Relaxed crystal structures

FeF3 (R-3c), relaxed in r2SCAN+rVV10:
{"group": "R-3c", "cell": {"a": 4.983, "c": 13.446}, "sites": [["Fe", "6b", 0, 0, 0], ["F", "18e", 0.6239, 0, 0.25]]}

FeI3 (R-3), relaxed in r2SCAN+rVV10:
{"group": "R-3", "cell": {"a": 6.937, "c": 19.906}, "sites": [["Fe", "6c", 0, 0, 0.1657], ["I", "18f", 0.0012, 0.3504, 0.42]]}

FeBr3 (P63/mcm), relaxed in r2SCAN+rVV10:
{"group": "P6_3/mcm", "cell": {"a": 6.449, "c": 6.145}, "sites": [["Fe", "2b", 0, 0, 0], ["Br", "6g", 0.313, 0, 0.25]]}

FeI3 (P-31m), relaxed in r2SCAN+rVV10:
{"group": "P-31m", "cell": {"a": 6.918, "c": 6.699}, "sites": [["Fe", "2c", "1/3", "2/3", 0], ["I", "6k", 0.3477, 0, 0.2374]]}

FeI3 (C2/m), relaxed in r2SCAN+rVV10:
{"group": "C2/m", "cell": {"a": 6.952, "b": 11.998, "c": 7.023, "beta": 108.53}, "sites": [["Fe", "4g", 0, 0.1663, 0], ["I", "4i", 0.2255, 0, 0.2426], ["I", "8j", 0.2514, 0.3252, 0.2376]]}

FeI3 (P63/mcm), relaxed in r2SCAN+rVV10:
{"group": "P6_3/mcm", "cell": {"a": 6.987, "c": 6.573}, "sites": [["Fe", "2b", 0, 0, 0], ["I", "6g", 0.3174, 0, 0.25]]}

FeI3 (C2/m), relaxed in r2SCAN+rVV10:
{"group": "C2/m", "cell": {"a": 13.503, "b": 8.087, "c": 7.464, "beta": 124.88}, "sites": [["Fe", "4i", 0.1387, 0, 0.2262], ["I", "4i", 0.1794, 0, 0.5949], ["I", "4i", 0.3245, 0, 0.2332], ["I", "4g", 0, 0.2505, 0]]}

FeOsF6 (P-1), relaxed in r2SCAN+rVV10:
{"group": "P-1", "cell": {"a": 5.472, "b": 5.456, "c": 5.469, "alpha": 53.15, "beta": 53.43, "gamma": 53.92}, "sites": [["Fe", "1a", 0, 0, 0], ["Os", "1h", 0.5, 0.5, 0.5], ["F", "2i", 0.0989, 0.4069, 0.746], ["F", "2i", 0.747, 0.1045, 0.3944], ["F", "2i", 0.405, 0.7439, 0.1031]]}

FeRuF6 (P-1), relaxed in PBE+U:
{"group": "P-1", "cell": {"a": 5.617, "b": 5.581, "c": 5.576, "alpha": 55.96, "beta": 56.05, "gamma": 56.99}, "sites": [["Fe", "1a", 0, 0, 0], ["Ru", "1h", 0.5, 0.5, 0.5], ["F", "2i", 0.1393, 0.3711, 0.7498], ["F", "2i", 0.7345, 0.1479, 0.3696], ["F", "2i", 0.38, 0.7337, 0.1479]]}
